Relaxed structures: Im-3m Li(110) on P63/m Nb3S4(10-10)

8 cells of Li(110) on 2 of Nb3S4(10-10), with [001] along [0001]; the film is strained by −2.4% and −2.6% in the plane and +1.6% along its normal. The learned potential PET-MAD placed the film on the substrate, for up to three pairs of terminations. DFT then relaxed up to 6 Å on each side of the interface, with the rest of the substrate held and the rest of the film rigid, and the same atoms of each slab alone.

The interface (Li40Nb24S32), relaxed in r2SCAN+rVV10:
96
Lattice="6.7696 0 0 0 9.5864 0 0 0 40.32" pbc="T T F"
Nb 0.849 5.405 6.995
Nb 4.234 5.405 6.995
S 0.851 3.073 7.214
S 4.236 3.073 7.214
S 2.539 6.633 8.271
S 5.924 6.633 8.271
Nb 2.545 4.138 8.69
Nb 5.93 4.138 8.69
S 2.54 1.959 10.152
S 5.925 1.959 10.152
S 0.846 4.811 10.553
S 4.231 4.811 10.553
S 0.847 8.518 10.664
S 4.232 8.518 10.664
Nb 2.54 6.75 10.893
Nb 5.925 6.75 10.893
Nb 0.849 1.276 11.804
Nb 4.234 1.276 11.804
Nb 2.539 3.545 12.062
Nb 5.924 3.545 12.062
Nb 0.846 7.66 12.994
Nb 4.231 7.66 12.994
S 2.539 5.895 13.226
S 5.923 5.895 13.226
S 2.539 0 13.321
S 5.923 0 13.321
S 0.846 2.865 13.703
S 4.231 2.865 13.703
Nb 0.846 0.68 15.153
Nb 4.231 0.68 15.153
S 0.846 7.823 15.611
S 4.231 7.823 15.611
S 2.539 1.763 16.566
S 5.923 1.763 16.566
Nb 2.539 8.906 17.024
Nb 5.923 8.906 17.024
S 2.537 6.766 18.544
S 5.921 6.767 18.544
S 0.845 0.035 18.872
S 4.23 0.036 18.872
S 0.845 3.8 18.853
S 4.229 3.8 18.853
Nb 2.537 2.011 19.124
Nb 5.922 2.011 19.124
Nb 0.844 6.101 20.189
Nb 4.229 6.101 20.19
Nb 2.537 8.389 20.385
Nb 5.921 8.389 20.385
Nb 0.843 3.014 21.141
Nb 4.229 3.014 21.141
S 2.536 1.269 21.561
S 5.921 1.268 21.561
S 2.536 4.802 21.784
S 5.921 4.802 21.785
S 0.844 7.728 22.107
S 4.229 7.728 22.107
Li 0.844 0.55 23.098
Li 4.228 0.55 23.099
Li 0.844 5.444 23.349
Li 4.228 5.444 23.349
Li 2.536 3.032 23.613
Li 5.921 3.031 23.613
Li 2.536 7.84 23.792
Li 5.921 7.841 23.791
Li 2.532 0.726 25.952
Li 5.922 0.725 25.953
Li 0.842 3.128 26.103
Li 4.227 3.123 26.102
Li 2.537 5.516 26.125
Li 5.917 5.517 26.125
Li 0.843 7.921 26.241
Li 4.227 7.926 26.241
Li 0.843 0.803 28.656
Li 4.227 0.803 28.656
Li 2.535 3.199 28.656
Li 5.92 3.199 28.656
Li 0.843 5.596 28.656
Li 4.227 5.596 28.656
Li 2.535 7.992 28.656
Li 5.92 7.992 28.656
Li 2.536 0.791 31.096
Li 5.92 0.791 31.096
Li 0.843 3.187 31.096
Li 4.228 3.187 31.096
Li 2.536 5.584 31.096
Li 5.92 5.584 31.096
Li 0.843 7.98 31.096
Li 4.228 7.98 31.096
Li 0.841 0.804 33.483
Li 4.226 0.804 33.483
Li 2.534 3.201 33.483
Li 5.918 3.201 33.483
Li 0.841 5.597 33.483
Li 4.226 5.597 33.483
Li 2.534 7.994 33.483
Li 5.918 7.994 33.483

The strained slab of Im-3m Li(110) alone (Li40), relaxed in r2SCAN+rVV10:
40
Lattice="6.7696 0 0 0 9.5864 0 0 0 23.04" pbc="T T F"
Li 0.847 0.826 6.696
Li 4.232 0.826 6.696
Li 2.539 3.222 6.696
Li 5.924 3.222 6.696
Li 0.847 5.619 6.696
Li 4.232 5.619 6.696
Li 2.539 8.015 6.696
Li 5.924 8.015 6.696
Li 2.541 0.815 9.081
Li 5.926 0.815 9.081
Li 0.849 3.212 9.081
Li 4.234 3.212 9.081
Li 2.541 5.609 9.081
Li 5.926 5.609 9.081
Li 0.849 8.005 9.081
Li 4.234 8.005 9.081
Li 0.849 0.823 11.517
Li 4.233 0.823 11.517
Li 2.541 3.219 11.517
Li 5.926 3.219 11.517
Li 0.849 5.616 11.517
Li 4.233 5.616 11.517
Li 2.541 8.013 11.517
Li 5.926 8.013 11.517
Li 2.542 0.811 13.958
Li 5.926 0.811 13.958
Li 0.849 3.207 13.958
Li 4.234 3.207 13.958
Li 2.542 5.604 13.958
Li 5.926 5.604 13.958
Li 0.849 8.001 13.958
Li 4.234 8.001 13.958
Li 0.847 0.824 16.344
Li 4.232 0.824 16.344
Li 2.54 3.221 16.344
Li 5.924 3.221 16.344
Li 0.847 5.617 16.344
Li 4.232 5.617 16.344
Li 2.54 8.014 16.344
Li 5.924 8.014 16.344

The interface (Li40Nb24S32), relaxed in r2SCAN+rVV10:
96
Lattice="6.7696 0 0 0 9.5864 0 0 0 40.32" pbc="T T F"
S 2.54 1.791 7.02
S 5.924 1.791 7.02
S 0.848 4.769 7.297
S 4.232 4.769 7.297
S 0.848 8.278 7.514
S 4.233 8.278 7.514
Nb 2.542 6.546 7.935
Nb 5.927 6.546 7.935
Nb 0.848 1.137 8.643
Nb 4.233 1.137 8.643
Nb 2.536 3.453 8.806
Nb 5.921 3.453 8.806
Nb 0.847 7.574 9.936
Nb 4.232 7.574 9.936
S 2.539 5.769 10.196
S 5.924 5.769 10.196
S 2.537 9.514 10.188
S 5.922 9.514 10.188
S 0.844 2.796 10.474
S 4.229 2.796 10.474
Nb 0.846 0.68 12.021
Nb 4.231 0.68 12.021
S 0.846 7.823 12.479
S 4.231 7.823 12.479
S 2.539 1.763 13.434
S 5.923 1.763 13.434
Nb 2.539 8.906 13.892
Nb 5.923 8.906 13.892
S 2.539 6.722 15.342
S 5.923 6.722 15.342
S 0.846 0 15.723
S 4.231 0 15.723
S 0.846 3.691 15.819
S 4.231 3.691 15.819
Nb 2.539 1.927 16.05
Nb 5.923 1.927 16.05
Nb 0.847 6.041 16.974
Nb 4.231 6.041 16.974
Nb 2.539 8.331 17.226
Nb 5.924 8.332 17.226
Nb 0.848 2.863 18.145
Nb 4.233 2.863 18.145
S 2.541 1.101 18.411
S 5.926 1.101 18.411
S 2.54 4.787 18.505
S 5.925 4.788 18.506
S 0.847 7.648 18.874
S 4.231 7.649 18.874
Nb 0.848 5.494 20.37
Nb 4.232 5.495 20.37
S 0.86 3.035 20.807
S 4.244 3.037 20.806
S 2.538 6.675 21.751
S 5.923 6.674 21.75
Nb 2.548 4.212 22.152
Nb 5.933 4.212 22.151
Li 0.692 1.488 22.538
Li 4.074 1.48 22.522
Li 2.494 8.519 23.206
Li 5.879 8.522 23.198
Li 0.823 6.246 23.409
Li 4.21 6.245 23.41
Li 0.957 3.567 24.404
Li 4.341 3.557 24.396
Li 2.076 0.943 25.121
Li 5.449 0.939 25.114
Li 2.252 5.565 25.949
Li 5.638 5.556 25.949
Li 0.429 8.229 26.083
Li 3.817 8.224 26.087
Li 0.024 2.844 26.604
Li 3.41 2.865 26.606
Li 0.183 0.641 28.707
Li 3.568 0.641 28.707
Li 1.876 3.038 28.707
Li 5.26 3.038 28.707
Li 0.183 5.434 28.707
Li 3.568 5.434 28.707
Li 1.876 7.831 28.707
Li 5.26 7.831 28.707
Li 1.876 0.629 31.147
Li 5.261 0.629 31.147
Li 0.184 3.026 31.147
Li 3.569 3.026 31.147
Li 1.876 5.422 31.147
Li 5.261 5.422 31.147
Li 0.184 7.819 31.147
Li 3.569 7.819 31.147
Li 0.182 0.642 33.534
Li 3.567 0.642 33.534
Li 1.874 3.039 33.534
Li 5.259 3.039 33.534
Li 0.182 5.436 33.534
Li 3.567 5.436 33.534
Li 1.874 7.832 33.534
Li 5.259 7.832 33.534
